Relaxed structures from a DFT study of these cases:
- imidazole adsorbed on amorphous HfO2 with 6.7 OH per nm²
- the reaction imidazole → N2C3H3* + H* (by N-H scission) on amorphous HfO2 with 6.7 OH per nm²
- the reaction OH* + imidazole → N2C3H3* + H2O on amorphous HfO2 with 6.7 OH per nm²

They can include metastable forms and reference structures, such as a clean host or a free molecule. Learned potentials proposed many of the starting structures, and made any amorphous part.

A slab (C3H18Hf28N2O63), relaxed in r2SCAN+rVV10 with the first 49 atoms held:
114
Lattice="11.0452 0 0 -0.3012 10.8186 0 0 0 32.5" pbc="T T F"
H 3.936 6.808 6
O 4.146 7.474 6.655
H 0.503 1.544 7.021
H 2.618 3.776 7.006
O 1.034 0.885 7.479
O 1.971 3.436 7.627
H 6.892 8.544 7.691
O 1.544 9.102 7.87
O 9.528 8.735 8.066
Hf 3.057 7.979 8.209
H 4.377 10.627 8.22
O 2.018 6.307 8.3
O 4.565 9.685 8.312
O 6.901 8.256 8.61
Hf -0.088 9.996 8.558
O 10.165 4.413 8.75
Hf 2.333 1.742 8.914
O 4.261 1.958 8.916
Hf 1.026 4.792 8.981
H 6.879 6.044 8.958
O 9.872 0.572 9.287
O 6.962 5.309 9.578
O 7.57 2.533 9.751
Hf 8.725 8.243 9.782
O 1.72 0.124 9.932
Hf 5.617 9.168 10.042
O 1.548 3.061 10.13
Hf 8.717 4.309 10.109
O 3.958 7.954 10.117
Hf 5.618 2.347 10.356
O 9.403 6.454 10.39
O 10.53 9.066 10.431
O 5.564 0.263 10.567
Hf 8.797 1.012 10.78
O 7.66 9.826 10.836
O 0.983 5.385 10.872
O 5.046 4.194 10.951
O 6.887 7.56 10.973
O 9.74 2.813 11.216
Hf 6.206 5.764 11.69
O 1.466 8.172 11.661
Hf 0.732 10.249 11.7
Hf -0.152 6.857 11.828
Hf 0.517 3.438 11.92
O 7.726 4.499 11.956
O 4.279 2.08 12.061
O 6.846 1.814 12.203
Hf 3.387 7.977 12.179
O 5.192 9.052 12.168
O 9.997 0.154 12.224
O 0.999 1.488 12.349
O 4.168 6.11 12.331
O 2.801 10.163 12.549
Hf 5.187 0.301 12.645
O 10.3 5.034 12.597
Hf 4.021 3.998 12.752
O 9.397 8.087 12.793
Hf 7.364 8.718 12.774
O 2.083 3.882 13.181
O 6.718 6.892 13.474
Hf 7.471 3.119 13.611
O 5.752 4.234 13.62
O 6.679 10.464 13.562
O 0.459 9.891 13.721
O 0.391 6.861 13.915
Hf 10.784 1.056 13.965
O 8.849 1.698 14.164
O -0.083 3.148 14.247
O 3.023 8.107 14.245
O 4.388 0.213 14.512
Hf 10.217 5.134 14.582
Hf 10.15 8.567 14.734
Hf 2.248 10.082 14.74
O 8.266 4.704 14.782
O 7.943 8.743 14.865
H 5.78 4.855 14.953
O 1.549 1.22 15.097
O 6.567 1.894 15.137
O 3.194 5.194 15.063
Hf 1.856 3.318 15.171
Hf 7.956 0.181 15.252
O 9.656 10.482 15.336
O 3.869 2.849 15.358
Hf 7.422 6.685 15.374
Hf 1.924 6.804 15.364
O 9.462 6.815 15.628
O 0.737 5.057 15.832
O 5.876 5.287 15.876
O 0.989 8.608 15.869
Hf 4.932 1.299 16.104
O 3.116 10.627 16.7
O 6.132 10.615 16.664
Hf 4.18 4.646 16.829
H 6.033 9.678 16.91
N 8.886 1.569 17.029
O 6.666 7.603 16.995
H 7.51 3.215 17.133
O 2.953 6.474 17.187
H 10.769 0.592 17.285
O 2.271 3.649 17.305
C 10.138 1.449 17.443
C 8.486 2.838 17.388
H 1.652 4.376 17.47
H 2.543 10.603 17.469
O 4.995 2.765 17.633
H 6.153 7.036 17.586
N 10.552 2.58 18.045
C 9.515 3.484 18.012
H 3.03 7.037 17.958
H 0.463 2.762 18.322
H 9.605 4.481 18.407
H 5.399 2.921 18.49
O 4.963 5.254 18.585
H 4.716 5.92 19.225

A slab (C3H18Hf28N2O63), relaxed in r2SCAN+rVV10 with the first 49 atoms held:
114
Lattice="11.0452 0 0 -0.3012 10.8186 0 0 0 32.5" pbc="T T F"
H 3.936 6.808 6
O 4.146 7.474 6.655
H 0.503 1.544 7.021
H 2.618 3.776 7.006
O 1.034 0.885 7.479
O 1.971 3.436 7.627
H 6.892 8.544 7.691
O 1.544 9.102 7.87
O 9.528 8.735 8.066
Hf 3.057 7.979 8.209
H 4.377 10.627 8.22
O 2.018 6.307 8.3
O 4.565 9.685 8.312
O 6.901 8.256 8.61
Hf -0.088 9.996 8.558
O 10.165 4.413 8.75
Hf 2.333 1.742 8.914
O 4.261 1.958 8.916
Hf 1.026 4.792 8.981
H 6.879 6.044 8.958
O 9.872 0.572 9.287
O 6.962 5.309 9.578
O 7.57 2.533 9.751
Hf 8.725 8.243 9.782
O 1.72 0.124 9.932
Hf 5.617 9.168 10.042
O 1.548 3.061 10.13
Hf 8.717 4.309 10.109
O 3.958 7.954 10.117
Hf 5.618 2.347 10.356
O 9.403 6.454 10.39
O 10.53 9.066 10.431
O 5.564 0.263 10.567
Hf 8.797 1.012 10.78
O 7.66 9.826 10.836
O 0.983 5.385 10.872
O 5.046 4.194 10.951
O 6.887 7.56 10.973
O 9.74 2.813 11.216
Hf 6.206 5.764 11.69
O 1.466 8.172 11.661
Hf 0.732 10.249 11.7
Hf -0.152 6.857 11.828
Hf 0.517 3.438 11.92
O 7.726 4.499 11.956
O 4.279 2.08 12.061
O 6.846 1.814 12.203
Hf 3.387 7.977 12.179
O 5.192 9.052 12.168
O 9.968 0.164 12.257
O 0.988 1.484 12.347
O 4.17 6.115 12.333
Hf 5.16 0.3 12.638
O 10.292 5.039 12.589
O 2.793 10.18 12.551
Hf 7.386 8.695 12.748
Hf 4.028 3.989 12.78
O 9.413 8.089 12.805
O 2.079 3.91 13.154
O 6.736 6.894 13.465
O 6.698 10.458 13.494
Hf 7.486 3.133 13.6
O 5.787 4.268 13.591
O 0.452 9.909 13.734
O 0.403 6.859 13.924
Hf 10.789 1.065 13.989
O 8.864 1.73 14.242
O -0.068 3.164 14.226
O 3.016 8.117 14.251
O 4.439 0.145 14.527
Hf 10.233 5.151 14.569
O 8.289 4.718 14.783
Hf 10.164 8.602 14.763
Hf 2.258 10.097 14.759
H 5.79 4.909 14.872
O 7.944 8.761 14.851
O 3.188 5.215 15.029
Hf 7.911 0.149 15.146
O 1.559 1.236 15.083
O 6.564 1.876 15.072
Hf 1.868 3.336 15.144
O 3.891 2.856 15.156
Hf 7.445 6.7 15.378
Hf 1.933 6.814 15.385
O 9.627 10.527 15.398
O 9.489 6.833 15.639
O 5.873 5.352 15.796
O 0.734 5.041 15.868
O 0.991 8.63 15.869
Hf 4.916 1.385 16.067
O 3.118 10.727 16.704
O 6.226 10.735 16.703
Hf 4.226 4.702 16.793
O 6.762 7.546 17.05
H 6.103 9.824 17.02
O 2.431 3.525 17.223
O 2.954 6.468 17.185
H 10.459 4.728 17.421
H 10.773 2.207 17.496
O 5.153 2.891 17.516
H 2.526 10.783 17.459
H 6.148 7.05 17.616
C 9.844 2.711 17.707
H 1.801 4.065 17.711
N 9.73 4.081 17.712
H 6.065 3.043 17.904
C 8.602 2.241 18.035
C 8.447 4.386 18.02
H 3.165 6.934 17.998
H 8.085 5.402 18.086
H 8.281 1.22 18.175
N 7.738 3.295 18.226
O 4.96 5.572 18.465
H 5.53 5.061 19.046

A slab (C3H18Hf28N2O63), relaxed in r2SCAN+rVV10 with the first 49 atoms held:
114
Lattice="11.0452 0 0 -0.3012 10.8186 0 0 0 32.5" pbc="T T F"
H 3.936 6.808 6
O 4.146 7.474 6.655
H 0.503 1.544 7.021
H 2.618 3.776 7.006
O 1.034 0.885 7.479
O 1.971 3.436 7.627
H 6.892 8.544 7.691
O 1.544 9.102 7.87
O 9.528 8.735 8.066
Hf 3.057 7.979 8.209
H 4.377 10.627 8.22
O 2.018 6.307 8.3
O 4.565 9.685 8.312
O 6.901 8.256 8.61
Hf -0.088 9.996 8.558
O 10.165 4.413 8.75
Hf 2.333 1.742 8.914
O 4.261 1.958 8.916
Hf 1.026 4.792 8.981
H 6.879 6.044 8.958
O 9.872 0.572 9.287
O 6.962 5.309 9.578
O 7.57 2.533 9.751
Hf 8.725 8.243 9.782
O 1.72 0.124 9.932
Hf 5.617 9.168 10.042
O 1.548 3.061 10.13
Hf 8.717 4.309 10.109
O 3.958 7.954 10.117
Hf 5.618 2.347 10.356
O 9.403 6.454 10.39
O 10.53 9.066 10.431
O 5.564 0.263 10.567
Hf 8.797 1.012 10.78
O 7.66 9.826 10.836
O 0.983 5.385 10.872
O 5.046 4.194 10.951
O 6.887 7.56 10.973
O 9.74 2.813 11.216
Hf 6.206 5.764 11.69
O 1.466 8.172 11.661
Hf 0.732 10.249 11.7
Hf -0.152 6.857 11.828
Hf 0.517 3.438 11.92
O 7.726 4.499 11.956
O 4.279 2.08 12.061
O 6.846 1.814 12.203
Hf 3.387 7.977 12.179
O 5.192 9.052 12.168
O 9.961 0.165 12.263
O 0.985 1.481 12.346
O 4.174 6.114 12.331
O 2.794 10.179 12.549
Hf 5.154 0.3 12.638
O 10.299 5.039 12.598
Hf 7.386 8.692 12.746
Hf 4.029 3.999 12.772
O 9.412 8.092 12.796
O 2.085 3.889 13.15
O 6.738 6.886 13.47
O 6.694 10.456 13.483
Hf 7.484 3.129 13.606
O 5.78 4.252 13.603
O 0.453 9.909 13.733
O 0.399 6.869 13.92
Hf 10.791 1.064 13.992
O -0.069 3.157 14.232
O 3.026 8.115 14.243
O 8.864 1.728 14.261
O 4.436 0.146 14.53
Hf 10.231 5.153 14.583
O 8.286 4.707 14.788
Hf 10.165 8.598 14.756
O 7.947 8.763 14.84
Hf 2.257 10.089 14.761
H 5.793 4.892 14.898
O 3.209 5.196 15.01
Hf 7.912 0.133 15.134
O 1.559 1.228 15.09
O 6.564 1.863 15.08
Hf 1.871 3.333 15.142
O 3.888 2.842 15.232
Hf 7.436 6.691 15.383
Hf 1.945 6.802 15.371
O 9.63 10.526 15.408
O 9.478 6.84 15.627
O 0.76 5.047 15.827
O 5.879 5.33 15.822
O 1.001 8.621 15.863
Hf 4.931 1.354 16.088
O 3.131 10.691 16.708
O 6.266 10.725 16.723
Hf 4.218 4.659 16.795
O 6.696 7.609 17
H 6.16 9.804 17.025
O 2.365 3.566 17.242
O 2.96 6.45 17.168
H 2.555 10.71 17.477
O 5.131 2.848 17.551
H 1.753 4.213 17.611
H 6.101 7.109 17.58
H 10.757 2.596 17.796
H 6.047 2.987 17.936
N 9.863 3.044 17.93
H 10.431 5.12 17.949
H 8.559 1.343 18.046
C 9.641 4.396 18.044
H 3.173 6.901 17.988
C 8.669 2.417 18.06
N 7.7 3.289 18.247
C 8.294 4.527 18.235
H 7.722 5.434 18.358
O 4.921 5.525 18.484
H 5.44 5.005 19.102

A slab (C3H18Hf28N2O63), relaxed in r2SCAN+rVV10 with the first 49 atoms held:
114
Lattice="11.0452 0 0 -0.3012 10.8186 0 0 0 32.5" pbc="T T F"
H 3.936 6.808 6
O 4.146 7.474 6.655
H 0.503 1.544 7.021
H 2.618 3.776 7.006
O 1.034 0.885 7.479
O 1.971 3.436 7.627
H 6.892 8.544 7.691
O 1.544 9.102 7.87
O 9.528 8.735 8.066
Hf 3.057 7.979 8.209
H 4.377 10.627 8.22
O 2.018 6.307 8.3
O 4.565 9.685 8.312
O 6.901 8.256 8.61
Hf -0.088 9.996 8.558
O 10.165 4.413 8.75
Hf 2.333 1.742 8.914
O 4.261 1.958 8.916
Hf 1.026 4.792 8.981
H 6.879 6.044 8.958
O 9.872 0.572 9.287
O 6.962 5.309 9.578
O 7.57 2.533 9.751
Hf 8.725 8.243 9.782
O 1.72 0.124 9.932
Hf 5.617 9.168 10.042
O 1.548 3.061 10.13
Hf 8.717 4.309 10.109
O 3.958 7.954 10.117
Hf 5.618 2.347 10.356
O 9.403 6.454 10.39
O 10.53 9.066 10.431
O 5.564 0.263 10.567
Hf 8.797 1.012 10.78
O 7.66 9.826 10.836
O 0.983 5.385 10.872
O 5.046 4.194 10.951
O 6.887 7.56 10.973
O 9.74 2.813 11.216
Hf 6.206 5.764 11.69
O 1.466 8.172 11.661
Hf 0.732 10.249 11.7
Hf -0.152 6.857 11.828
Hf 0.517 3.438 11.92
O 7.726 4.499 11.956
O 4.279 2.08 12.061
O 6.846 1.814 12.203
Hf 3.387 7.977 12.179
O 5.192 9.052 12.168
O 9.994 0.153 12.225
O 0.996 1.486 12.347
O 4.168 6.11 12.327
Hf 5.187 0.303 12.644
O 10.302 5.034 12.598
O 2.802 10.161 12.551
Hf 4.019 4.004 12.75
O 9.397 8.084 12.793
Hf 7.364 8.72 12.774
O 2.083 3.864 13.179
O 6.715 6.893 13.474
Hf 7.474 3.117 13.611
O 5.752 4.225 13.615
O 6.675 10.464 13.564
O 0.459 9.891 13.72
O 0.391 6.862 13.92
Hf 10.785 1.056 13.966
O 8.849 1.695 14.166
O 3.024 8.105 14.247
O -0.084 3.148 14.251
O 4.383 0.226 14.51
Hf 10.218 5.138 14.584
Hf 10.151 8.564 14.734
Hf 2.247 10.079 14.738
O 8.268 4.704 14.776
H 5.796 4.832 14.945
O 7.946 8.746 14.862
O 3.198 5.186 15.036
O 1.552 1.222 15.094
O 6.569 1.893 15.145
Hf 1.855 3.32 15.173
Hf 7.959 0.177 15.253
O 9.658 10.481 15.338
O 3.876 2.852 15.391
Hf 7.412 6.689 15.376
Hf 1.931 6.804 15.377
O 9.455 6.816 15.634
O 0.741 5.058 15.831
O 5.889 5.263 15.868
O 0.99 8.609 15.866
Hf 4.935 1.288 16.107
O 3.122 10.614 16.694
O 6.137 10.609 16.667
Hf 4.18 4.641 16.813
H 6.038 9.667 16.905
N 8.891 1.568 17.033
O 6.615 7.611 16.966
H 7.543 3.237 17.084
O 2.953 6.442 17.182
H 10.76 0.57 17.312
O 2.272 3.647 17.309
C 8.511 2.852 17.359
C 10.141 1.439 17.451
H 1.669 4.381 17.493
H 6.032 7.094 17.542
H 2.583 10.521 17.482
O 5.001 2.764 17.659
N 10.572 2.578 18.026
C 9.55 3.497 17.967
H 3.181 6.907 17.99
H 0.488 2.756 18.292
H 9.661 4.505 18.33
H 5.391 2.762 18.535
O 4.911 5.502 18.504
H 5.642 5.161 19.021

A slab (C3H18Hf28N2O63), relaxed in r2SCAN+rVV10 with the first 49 atoms held:
114
Lattice="11.0452 0 0 -0.3012 10.8186 0 0 0 32.5" pbc="T T F"
H 3.936 6.808 6
O 4.146 7.474 6.655
H 0.503 1.544 7.021
H 2.618 3.776 7.006
O 1.034 0.885 7.479
O 1.971 3.436 7.627
H 6.892 8.544 7.691
O 1.544 9.102 7.87
O 9.528 8.735 8.066
Hf 3.057 7.979 8.209
H 4.377 10.627 8.22
O 2.018 6.307 8.3
O 4.565 9.685 8.312
O 6.901 8.256 8.61
Hf -0.088 9.996 8.558
O 10.165 4.413 8.75
Hf 2.333 1.742 8.914
O 4.261 1.958 8.916
Hf 1.026 4.792 8.981
H 6.879 6.044 8.958
O 9.872 0.572 9.287
O 6.962 5.309 9.578
O 7.57 2.533 9.751
Hf 8.725 8.243 9.782
O 1.72 0.124 9.932
Hf 5.617 9.168 10.042
O 1.548 3.061 10.13
Hf 8.717 4.309 10.109
O 3.958 7.954 10.117
Hf 5.618 2.347 10.356
O 9.403 6.454 10.39
O 10.53 9.066 10.431
O 5.564 0.263 10.567
Hf 8.797 1.012 10.78
O 7.66 9.826 10.836
O 0.983 5.385 10.872
O 5.046 4.194 10.951
O 6.887 7.56 10.973
O 9.74 2.813 11.216
Hf 6.206 5.764 11.69
O 1.466 8.172 11.661
Hf 0.732 10.249 11.7
Hf -0.152 6.857 11.828
Hf 0.517 3.438 11.92
O 7.726 4.499 11.956
O 4.279 2.08 12.061
O 6.846 1.814 12.203
Hf 3.387 7.977 12.179
O 5.192 9.052 12.168
O 9.958 0.164 12.262
O 0.983 1.479 12.34
O 4.173 6.114 12.333
Hf 5.148 0.297 12.639
O 10.292 5.039 12.583
O 2.796 10.182 12.551
Hf 7.385 8.698 12.745
Hf 4.029 3.993 12.781
O 9.408 8.087 12.801
O 2.083 3.899 13.155
O 6.734 6.892 13.466
O 6.692 10.46 13.492
Hf 7.486 3.128 13.594
O 5.788 4.259 13.597
O 0.452 9.905 13.731
O 0.387 6.869 13.923
Hf 10.789 1.063 13.99
O -0.071 3.162 14.219
O 3.012 8.117 14.246
O 8.864 1.733 14.267
O 4.44 0.155 14.534
Hf 10.236 5.154 14.564
O 8.295 4.705 14.802
Hf 10.164 8.599 14.762
O 7.944 8.76 14.842
Hf 2.257 10.1 14.763
H 5.792 4.892 14.895
O 3.195 5.215 15.024
Hf 7.908 0.137 15.145
O 1.564 1.23 15.07
O 6.576 1.889 15.095
O 3.894 2.857 15.201
Hf 1.865 3.333 15.153
Hf 7.42 6.712 15.38
Hf 1.931 6.808 15.382
O 9.626 10.521 15.392
O 9.473 6.831 15.664
O 0.734 5.045 15.837
O 5.875 5.338 15.814
O 0.986 8.627 15.866
Hf 4.925 1.377 16.086
O 3.114 10.724 16.708
O 6.235 10.732 16.703
H 8.041 3.721 16.847
Hf 4.203 4.703 16.809
O 6.679 7.624 16.989
H 6.129 9.818 17.023
O 2.394 3.56 17.225
O 2.927 6.469 17.184
H 2.515 10.793 17.456
O 5.103 2.872 17.557
H 9.46 5.688 17.593
H 6.098 7.114 17.578
H 1.722 4.097 17.66
C 8.1 4.087 17.86
H 3.165 6.942 17.985
H 5.862 2.991 18.182
N 8.885 5.132 18.218
O 4.927 5.614 18.453
N 7.4 3.645 18.888
H 5.624 5.198 18.969
C 8.67 5.377 19.551
C 7.755 4.444 19.952
H 9.171 6.174 20.072
H 7.333 4.297 20.933

A slab (C3H16Hf28N2O62), relaxed in r2SCAN+rVV10 with the first 49 atoms held:
111
Lattice="11.0452 0 0 -0.3012 10.8186 0 0 0 32.5" pbc="T T F"
H 3.936 6.808 6
O 4.146 7.474 6.655
H 0.503 1.544 7.021
H 2.618 3.776 7.006
O 1.034 0.885 7.479
O 1.971 3.436 7.627
H 6.892 8.544 7.691
O 1.544 9.102 7.87
O 9.528 8.735 8.066
Hf 3.057 7.979 8.209
H 4.377 10.627 8.22
O 2.018 6.307 8.3
O 4.565 9.685 8.312
O 6.901 8.256 8.61
Hf -0.088 9.996 8.558
O 10.165 4.413 8.75
Hf 2.333 1.742 8.914
O 4.261 1.958 8.916
Hf 1.026 4.792 8.981
H 6.879 6.044 8.958
O 9.872 0.572 9.287
O 6.962 5.309 9.578
O 7.57 2.533 9.751
Hf 8.725 8.243 9.782
O 1.72 0.124 9.932
Hf 5.617 9.168 10.042
O 1.548 3.061 10.13
Hf 8.717 4.309 10.109
O 3.958 7.954 10.117
Hf 5.618 2.347 10.356
O 9.403 6.454 10.39
O 10.53 9.066 10.431
O 5.564 0.263 10.567
Hf 8.797 1.012 10.78
O 7.66 9.826 10.836
O 0.983 5.385 10.872
O 5.046 4.194 10.951
O 6.887 7.56 10.973
O 9.74 2.813 11.216
Hf 6.206 5.764 11.69
O 1.466 8.172 11.661
Hf 0.732 10.249 11.7
Hf -0.152 6.857 11.828
Hf 0.517 3.438 11.92
O 7.726 4.499 11.956
O 4.279 2.08 12.061
O 6.846 1.814 12.203
Hf 3.387 7.977 12.179
O 5.192 9.052 12.168
O 9.974 0.166 12.229
O 0.998 1.493 12.356
O 4.192 6.14 12.363
O 2.766 10.169 12.549
O 10.286 5.053 12.601
Hf 5.215 0.315 12.654
Hf 4.06 3.956 12.84
O 9.386 8.108 12.846
Hf 7.382 8.75 12.765
O 2.073 4.052 13.173
O 6.791 6.873 13.418
Hf 7.426 3.158 13.589
O 5.805 4.367 13.631
O 6.713 10.457 13.58
O 0.422 9.893 13.723
O 0.398 6.86 13.931
Hf 10.733 1.048 13.961
O 8.827 1.751 14.244
O -0.071 3.147 14.162
O 3.012 8.122 14.265
O 4.401 0.119 14.498
Hf 10.287 5.132 14.587
Hf 2.226 10.081 14.727
O 3.816 2.805 14.795
O 8.291 4.725 14.783
Hf 10.151 8.588 14.786
O 6.462 1.904 14.983
O 7.852 8.63 14.983
O 1.487 1.224 15.089
Hf 1.861 3.271 15.08
O 3.368 5.364 15.205
Hf 7.506 6.583 15.202
Hf 7.895 0.27 15.329
H 5.142 6.117 15.331
O 9.569 10.483 15.321
Hf 1.918 6.817 15.398
O 9.5 6.793 15.645
O 0.834 4.997 15.777
Hf 4.795 1.47 15.939
O 0.966 8.628 15.865
O 5.722 6.1 16.134
H 10.096 2.588 16.324
O 5.923 10.741 16.615
O 3.038 10.802 16.67
H 5.506 9.886 16.751
C 9.388 2.505 17.135
O 2.574 3.433 17.143
Hf 4.126 4.906 17.058
N 8.443 1.531 17.152
O 5.244 3.133 17.274
O 2.776 6.579 17.311
H 2.679 0.113 17.358
H 6.136 3.075 17.675
H 1.852 3.598 17.764
N 9.361 3.349 18.156
H 2.679 6.999 18.169
C 7.754 1.782 18.321
H 6.969 1.125 18.659
C 8.317 2.891 18.919
O 4.515 5.483 18.906
H 5.075 5.024 19.534
H 8.055 3.356 19.858

A slab (C3H16Hf28N2O62), relaxed in r2SCAN+rVV10 with the first 49 atoms held:
111
Lattice="11.0452 0 0 -0.3012 10.8186 0 0 0 32.5" pbc="T T F"
H 3.936 6.808 6
O 4.146 7.474 6.655
H 0.503 1.544 7.021
H 2.618 3.776 7.006
O 1.034 0.885 7.479
O 1.971 3.436 7.627
H 6.892 8.544 7.691
O 1.544 9.102 7.87
O 9.528 8.735 8.066
Hf 3.057 7.979 8.209
H 4.377 10.627 8.22
O 2.018 6.307 8.3
O 4.565 9.685 8.312
O 6.901 8.256 8.61
Hf -0.088 9.996 8.558
O 10.165 4.413 8.75
Hf 2.333 1.742 8.914
O 4.261 1.958 8.916
Hf 1.026 4.792 8.981
H 6.879 6.044 8.958
O 9.872 0.572 9.287
O 6.962 5.309 9.578
O 7.57 2.533 9.751
Hf 8.725 8.243 9.782
O 1.72 0.124 9.932
Hf 5.617 9.168 10.042
O 1.548 3.061 10.13
Hf 8.717 4.309 10.109
O 3.958 7.954 10.117
Hf 5.618 2.347 10.356
O 9.403 6.454 10.39
O 10.53 9.066 10.431
O 5.564 0.263 10.567
Hf 8.797 1.012 10.78
O 7.66 9.826 10.836
O 0.983 5.385 10.872
O 5.046 4.194 10.951
O 6.887 7.56 10.973
O 9.74 2.813 11.216
Hf 6.206 5.764 11.69
O 1.466 8.172 11.661
Hf 0.732 10.249 11.7
Hf -0.152 6.857 11.828
Hf 0.517 3.438 11.92
O 7.726 4.499 11.956
O 4.279 2.08 12.061
O 6.846 1.814 12.203
Hf 3.387 7.977 12.179
O 5.192 9.052 12.168
O 9.98 0.156 12.214
O 0.988 1.488 12.342
O 4.165 6.133 12.341
Hf 5.19 0.314 12.647
O 10.291 5.053 12.617
O 2.79 10.202 12.557
O 9.37 8.087 12.831
Hf 7.359 8.731 12.785
Hf 4.032 3.966 12.86
O 2.046 4.035 13.232
O 6.737 6.867 13.416
Hf 7.428 3.179 13.562
O 5.798 4.36 13.644
O 6.704 10.454 13.63
O 0.433 9.868 13.707
Hf 10.722 1.031 13.934
O 0.403 6.873 13.928
O 8.816 1.754 14.196
O -0.085 3.122 14.168
O 3.033 8.167 14.237
O 4.439 0.181 14.531
Hf 10.324 5.102 14.6
Hf 2.25 10.103 14.711
O 3.78 2.829 14.756
O 8.306 4.716 14.755
Hf 10.155 8.542 14.753
O 1.53 1.147 15.018
O 7.845 8.556 14.972
O 6.51 1.974 15.064
Hf 1.802 3.187 15.171
O 3.541 5.529 15.198
Hf 7.502 6.553 15.196
O 9.503 10.42 15.205
Hf 7.878 0.338 15.31
Hf 1.974 6.851 15.371
O 0.953 5.044 15.722
O 9.497 6.756 15.653
O 0.982 8.642 15.856
Hf 4.756 1.556 15.962
O 3.371 0.039 16.701
O 6.303 0.139 16.74
O 6.115 6.146 16.676
H 11.022 0.604 16.783
H 6.346 3.426 16.763
C 10.497 1.523 16.966
Hf 4.201 5.024 16.974
N 9.153 1.58 17.085
N 0.085 2.699 17.076
O 5.446 3.315 17.091
O 2.862 3.362 17.115
H 5.675 10.135 17.114
O 2.804 6.64 17.301
H 2.714 0.148 17.395
C 8.923 2.9 17.377
C 10.112 3.59 17.359
H 7.938 3.269 17.61
H 10.31 4.632 17.565
H 6.235 6.391 17.606
H 2.137 3.281 17.753
H 2.669 7.012 18.175
O 4.563 5.59 18.891
H 5.035 4.997 19.48

A slab (C3H16Hf28N2O62), relaxed in r2SCAN+rVV10 with the first 49 atoms held:
111
Lattice="11.0452 0 0 -0.3012 10.8186 0 0 0 32.5" pbc="T T F"
H 3.936 6.808 6
O 4.147 7.473 6.655
H 0.503 1.544 7.021
H 2.618 3.776 7.005
O 1.034 0.885 7.479
O 1.971 3.436 7.627
H 6.892 8.544 7.691
O 1.544 9.102 7.869
O 9.528 8.735 8.066
Hf 3.057 7.979 8.209
H 4.377 10.627 8.22
O 2.018 6.307 8.3
O 4.565 9.685 8.312
O 6.901 8.257 8.61
Hf -0.088 9.996 8.559
O 10.165 4.413 8.75
Hf 2.333 1.742 8.914
O 4.261 1.958 8.916
Hf 1.026 4.792 8.981
H 6.879 6.044 8.958
O 9.872 0.572 9.287
O 6.962 5.309 9.578
O 7.571 2.533 9.751
Hf 8.725 8.243 9.782
O 1.72 0.124 9.932
Hf 5.617 9.168 10.042
O 1.548 3.061 10.13
Hf 8.717 4.309 10.109
O 3.958 7.954 10.117
Hf 5.618 2.347 10.356
O 9.403 6.454 10.389
O 10.53 9.066 10.431
O 5.564 0.263 10.567
Hf 8.797 1.012 10.78
O 7.66 9.826 10.836
O 0.983 5.385 10.872
O 5.046 4.194 10.951
O 6.887 7.56 10.973
O 9.74 2.813 11.216
Hf 6.206 5.764 11.69
O 1.466 8.172 11.661
Hf 0.733 10.249 11.7
Hf -0.152 6.857 11.828
Hf 0.517 3.438 11.92
O 7.726 4.499 11.956
O 4.279 2.079 12.061
O 6.846 1.814 12.203
Hf 3.387 7.977 12.179
O 5.192 9.052 12.168
O 9.951 0.178 12.268
O 0.985 1.486 12.347
O 4.18 6.122 12.346
Hf 5.162 0.303 12.642
O 10.288 5.042 12.591
O 2.784 10.188 12.552
Hf 7.389 8.704 12.745
Hf 4.039 3.969 12.815
O 9.407 8.1 12.805
O 2.076 3.975 13.152
O 6.763 6.881 13.457
O 6.707 10.461 13.493
Hf 7.475 3.135 13.586
O 5.805 4.313 13.605
O 0.437 9.911 13.729
O 0.392 6.867 13.918
Hf 10.778 1.067 13.995
O -0.065 3.16 14.205
O 8.853 1.746 14.31
O 3.01 8.116 14.251
O 4.466 0.059 14.537
Hf 10.256 5.149 14.575
O 8.296 4.718 14.81
Hf 10.154 8.613 14.763
Hf 2.243 10.09 14.765
H 5.728 4.97 14.929
O 7.912 8.741 14.862
O 6.5 1.879 14.958
O 3.873 2.828 14.969
O 1.549 1.233 15.074
Hf 1.877 3.332 15.125
O 3.217 5.253 15.093
Hf 7.884 0.157 15.163
Hf 7.485 6.631 15.32
Hf 1.917 6.811 15.378
O 9.598 10.521 15.39
O 9.492 6.834 15.629
O 0.757 5.035 15.827
O 5.842 5.43 15.838
O 0.979 8.642 15.86
Hf 4.873 1.414 15.989
H 4.96 8.185 16.486
O 3.109 10.758 16.682
O 6.558 0.18 16.782
Hf 4.184 4.827 16.907
O 2.449 3.55 17.191
O 2.903 6.569 17.222
N 6.861 7.532 17.219
C 5.652 8.131 17.318
O 5.061 2.92 17.446
H 6.05 10.273 17.4
H 2.566 10.787 17.475
H 1.737 4.027 17.635
H 3.036 7.147 17.978
H 5.58 2.994 18.251
C 7.441 7.702 18.452
N 5.412 8.675 18.509
O 4.894 5.362 18.646
H 8.426 7.32 18.671
H 5.108 6.186 19.088
C 6.549 8.394 19.236
H 6.655 8.712 20.261
